Relaxed structures from a DFT study of a free-standing (10-10) film of 6 cation layers cut from wurtzite (P63mc) GaN; 2×1 cell, with 3 H2O taken up on each face per 33 Å² cell

They can include metastable forms, forms that only their symmetry keeps from distorting, and reference structures, such as a clean host or a free molecule. Many lattices were held, and may come from another functional. Learned potentials proposed many of the starting structures, and made any amorphous part.

A film (24 Ga, 12 H, 24 N and 6 O atoms), relaxed in r2SCAN+rVV10:
66
Lattice="6.3693 0 0 0 5.1883 0 0 0 35.8" pbc="T T F"
H 1.936 2.535 7.018
N 1.643 2.544 7.989
H 0.896 3.238 8.077
H 1.224 1.631 8.158
H 2.879 3.955 8.491
H 5.379 4.798 8.485
O 6.317 4.885 8.744
O 3.457 4.688 8.778
H 3.123 2.229 9.634
Ga 3.204 5.156 10.51
Ga 6.36 5.184 10.525
N 3.198 1.921 10.615
O 0.006 1.907 10.787
N 1.59 4.552 11.431
Ga 1.608 2.617 11.485
Ga 4.776 2.626 11.492
N 4.793 4.555 11.485
Ga 1.597 0.014 13.287
Ga 4.785 0.016 13.312
N 1.606 1.969 13.315
N 4.774 1.969 13.322
Ga 0.007 2.607 14.227
Ga 3.189 2.61 14.241
N 0.013 4.563 14.221
N 3.185 4.564 14.22
Ga 0.008 0.015 16.06
Ga 3.187 0.015 16.059
N 0.006 1.969 16.065
N 3.188 1.968 16.074
Ga 1.596 2.609 16.988
Ga 4.783 2.609 16.983
N 1.598 4.563 16.981
N 4.782 4.563 16.974
Ga 1.598 0.015 18.817
Ga 4.78 0.015 18.812
N 1.596 1.968 18.826
N 4.782 1.968 18.819
Ga 0.001 2.609 19.74
Ga 3.192 2.608 19.739
N 0.003 4.562 19.726
N 3.19 4.562 19.734
Ga 0.003 0.014 21.559
Ga 3.19 0.012 21.572
N 0 1.968 21.58
N 3.197 1.967 21.577
Ga 1.6 2.609 22.486
Ga 4.781 2.607 22.512
N 1.589 4.562 22.477
N 4.79 4.561 22.484
Ga 1.592 0.03 24.307
Ga 4.792 0.022 24.314
N 1.608 1.96 24.313
N 4.774 1.957 24.368
O 3.191 4.5 25.013
N 0.013 4.515 25.183
Ga 0.019 2.561 25.289
Ga 3.175 2.589 25.274
H 6.307 4.822 26.164
O 0.272 2.093 27.021
O 3.132 2.288 27.054
H 6.065 1.36 27.308
H 2.194 2.202 27.313
H 4.411 4.224 27.642
H 4.081 0.643 27.721
N 4.829 5.138 27.81
H 5.121 5.13 28.782

A film (24 Ga, 12 H, 24 N and 6 O atoms), relaxed in r2SCAN+rVV10:
66
Lattice="6.3693 0 0 0 5.1883 0 0 0 36.1" pbc="T T F"
H 4.418 2.512 6.999
N 4.712 2.52 7.97
H 5.126 1.604 8.141
H 5.464 3.209 8.057
H 3.485 3.937 8.478
H 0.981 4.776 8.471
O 0.043 4.863 8.731
O 2.907 4.671 8.765
H 3.238 2.217 9.62
Ga 3.158 5.144 10.496
Ga 0.001 5.171 10.511
N 3.164 1.909 10.601
O 6.355 1.894 10.773
N 4.772 4.541 11.419
Ga 1.585 2.614 11.477
Ga 4.754 2.606 11.472
N 1.569 4.544 11.471
Ga 1.576 0.008 13.298
Ga 4.764 0.005 13.275
N 1.587 1.96 13.308
N 4.755 1.96 13.303
Ga 3.172 2.602 14.228
Ga 6.356 2.6 14.214
N 3.176 4.556 14.208
N 6.349 4.555 14.208
Ga 3.174 0.009 16.047
Ga 6.354 0.009 16.046
N 3.171 1.962 16.061
N 6.356 1.962 16.052
Ga 1.577 2.604 16.974
Ga 4.765 2.604 16.972
N 1.578 4.558 16.963
N 4.764 4.557 16.966
Ga 1.576 0.01 18.802
Ga 4.764 0.01 18.801
N 1.577 1.964 18.813
N 4.763 1.963 18.807
Ga 3.173 2.604 19.728
Ga 6.351 2.603 19.729
N 3.171 4.557 19.712
N 6.353 4.557 19.722
Ga 3.17 0.01 21.544
Ga 6.35 0.007 21.56
N 3.175 1.963 21.567
N 6.345 1.962 21.567
Ga 1.574 2.602 22.476
Ga 4.762 2.6 22.506
N 1.584 4.554 22.459
N 4.749 4.556 22.476
Ga 1.582 0.023 24.284
Ga 4.747 0.017 24.304
N 1.565 1.953 24.3
N 4.768 1.953 24.364
O 6.353 4.497 24.994
N 3.159 4.5 25.193
Ga 3.151 2.54 25.295
Ga -0.001 2.59 25.28
H 3.129 4.928 26.127
O 3.069 1.767 26.941
O 0.242 2.441 27.055
H 2.167 1.942 27.271
H 6.222 1.6 27.438
H 5.682 4.441 27.731
H 4.496 0.42 27.885
N 5.464 0.18 28.092
H 5.544 0.126 29.101

A film (24 Ga, 12 H, 24 N and 6 O atoms), relaxed in r2SCAN+rVV10:
66
Lattice="6.3693 0 0 0 5.1883 0 0 0 36.4" pbc="T T F"
H 5.567 2.745 6.978
N 5.481 2.795 7.987
H 4.511 3.031 8.189
H 5.699 1.866 8.346
H 6.233 4.215 8.646
H 2.177 4.556 8.812
O 0.249 5.058 9.031
O 3.079 4.379 9.143
H 3.139 2.349 9.959
Ga 0.008 0.011 10.807
Ga 3.161 5.148 10.79
N 3.168 1.92 10.894
O 6.362 1.917 11.092
N 4.777 4.559 11.723
Ga 1.591 2.63 11.802
Ga 4.756 2.624 11.784
N 1.574 4.561 11.785
Ga 1.583 0.017 13.61
Ga 4.77 0.015 13.581
N 1.592 1.97 13.627
N 4.757 1.971 13.611
Ga 3.177 2.612 14.544
Ga 6.358 2.609 14.526
N 3.183 4.566 14.52
N 6.353 4.565 14.519
Ga 3.18 0.017 16.36
Ga 6.358 0.017 16.357
N 3.177 1.971 16.376
N 6.36 1.971 16.364
Ga 1.582 2.611 17.287
Ga 4.771 2.612 17.286
N 1.583 4.566 17.275
N 4.77 4.565 17.28
Ga 1.583 0.017 19.115
Ga 4.771 0.018 19.115
N 1.583 1.972 19.126
N 4.77 1.971 19.122
Ga 3.18 2.611 20.042
Ga 6.359 2.611 20.045
N 3.177 4.565 20.025
N 6.36 4.565 20.037
Ga 3.178 0.018 21.857
Ga 6.359 0.015 21.875
N 3.184 1.972 21.881
N 6.354 1.97 21.882
Ga 1.583 2.611 22.791
Ga 4.771 2.609 22.82
N 1.593 4.564 22.774
N 4.758 4.565 22.79
Ga 1.592 0.035 24.599
Ga 4.757 0.029 24.618
N 1.576 1.966 24.616
N 4.779 1.965 24.678
O 6.363 4.511 25.309
N 3.169 4.514 25.507
Ga 0.01 2.604 25.595
Ga 3.162 2.553 25.61
H 3.14 4.942 26.442
O 3.082 1.783 27.258
O 0.251 2.463 27.37
H 2.18 1.961 27.589
H 6.235 1.62 27.755
H 5.703 4.458 28.054
H 4.515 0.435 28.209
N 5.484 0.199 28.413
H 5.568 0.148 29.422
